Relaxed crystal structures

CsMn2V2O7Cl (Pma2), relaxed in r2SCAN+U:
{"group": "Pma2", "cell": {"a": 14.923, "b": 5.545, "c": 5.311}, "sites": [["Cs", "2c", 0.25, 0.0394, 0], ["Mn", "2a", 0, 0, 0.4134], ["Mn", "2b", 0, 0.5, 0.031], ["V", "4d", 0.1367, 0.5178, 0.5063], ["O", "2c", 0.25, 0.4243, 0.454], ["O", "4d", 0.0687, 0.3259, 0.3382], ["O", "4d", 0.1139, 0.5028, 0.8152], ["O", "4d", 0.1203, 0.8006, 0.4038], ["Cl", "2a", 0, 0, 0.8959]]}

Mn2O3 (C2/c), relaxed in r2SCAN+U:
{"group": "C2/c", "cell": {"a": 13.285, "b": 9.427, "c": 9.484, "beta": 134.44}, "sites": [["Mn", "4c", 0.25, 0.25, 0], ["Mn", "4d", 0.25, 0.25, 0.5], ["Mn", "4e", 0, 0.0343, 0.25], ["Mn", "4e", 0, 0.5336, 0.25], ["Mn", "8f", 0.0357, 0.2494, 0.0362], ["Mn", "8f", 0.2497, 0.4994, 0.2865], ["O", "8f", 0.099, 0.3407, 0.7132], ["O", "8f", 0.1064, 0.1685, 0.4791], ["O", "8f", 0.1229, 0.1048, 0.9536], ["O", "8f", 0.1228, 0.3936, 0.2892], ["O", "8f", 0.1594, 0.1151, 0.2575], ["O", "8f", 0.1714, 0.3742, 0.0661]]}

Mn3O4 (I41/a), relaxed in r2SCAN+U:
{"group": "I4_1/a", "origin": 2, "cell": {"a": 6.146, "c": 8.296}, "sites": [["Mn", "4a", 0, 0.25, 0.125], ["Mn", "8d", 0, 0, 0.5], ["O", "16f", 0.0358, 0.9802, 0.2689]]}

Mn5VO8 (Cm), relaxed in r2SCAN+U:
{"group": "Cm", "cell": {"a": 10.865, "b": 5.83, "c": 5.923, "beta": 122.45}, "sites": [["Mn", "2a", 0, 0, 0], ["Mn", "2a", 0.0081, 0, 0.5135], ["Mn", "2a", 0.377, 0, 0.6189], ["Mn", "4b", 0.2483, 0.25, 0.0017], ["V", "2a", 0.6275, 0, 0.3872], ["O", "2a", 0.2434, 0, 0.2137], ["O", "2a", 0.2556, 0, 0.7889], ["O", "2a", 0.7484, 0, 0.2364], ["O", "2a", 0.756, 0, 0.7781], ["O", "4b", 0.0077, 0.2374, 0.2763], ["O", "4b", 0.0122, 0.2295, 0.7475]]}

Mn5VO8 (C2/m), relaxed in r2SCAN+U:
{"group": "C2/m", "cell": {"a": 10.862, "b": 5.82, "c": 5.862, "beta": 121.98}, "sites": [["V", "2a", 0, 0, 0], ["Mn", "2c", 0, 0, 0.5], ["Mn", "4e", 0.25, 0.25, 0], ["Mn", "4i", 0.629, 0, 0.3869], ["O", "4i", 0.2276, 0, 0.2015], ["O", "4i", 0.2469, 0, 0.7798], ["O", "8j", 0.994, 0.2243, 0.2506]]}

Mn11O16 (P2), relaxed in r2SCAN+U:
{"group": "P2", "cell": {"a": 6.126, "b": 8.364, "c": 5.975, "beta": 92.67}, "sites": [["Mn", "1b", 0, 0.245, 0.5], ["Mn", "1d", 0.5, 0.5055, 0.5], ["Mn", "1c", 0.5, 0.7505, 0], ["Mn", "2e", 0.4985, 0.1265, 0.2449], ["Mn", "2e", 0.2504, 0.3735, 0.0072], ["Mn", "2e", 0.0004, 0.6278, 0.2499], ["Mn", "2e", 0.2448, 0.8742, 0.5085], ["O", "2e", 0.7024, 0.1402, 0.0124], ["O", "2e", 0.0306, 0.8528, 0.2812], ["O", "2e", 0.2354, 0.6407, 0.5487], ["O", "2e", 0.5209, 0.3524, 0.764], ["O", "2e", 0.2896, 0.1189, 0.4915], ["O", "2e", 0.9711, 0.3907, 0.2297], ["O", "2e", 0.7639, 0.6026, 0.9551], ["O", "2e", 0.4845, 0.9019, 0.7316]]}

Mn5VO8 (P-1), relaxed in r2SCAN+U:
{"group": "P-1", "cell": {"a": 6.188, "b": 6.175, "c": 6.06, "alpha": 58.29, "beta": 57.69, "gamma": 87.83}, "sites": [["V", "1a", 0, 0, 0], ["Mn", "1c", 0, 0.5, 0], ["Mn", "1f", 0.5, 0, 0.5], ["Mn", "1b", 0, 0, 0.5], ["Mn", "2i", 0.374, 0.6304, 0.2424], ["O", "2i", 0.2672, 0.2199, 0.5181], ["O", "2i", 0.2079, 0.7528, 0.5351], ["O", "2i", 0.7867, 0.7968, 0.9656], ["O", "2i", 0.232, 0.7516, 0.9711]]}
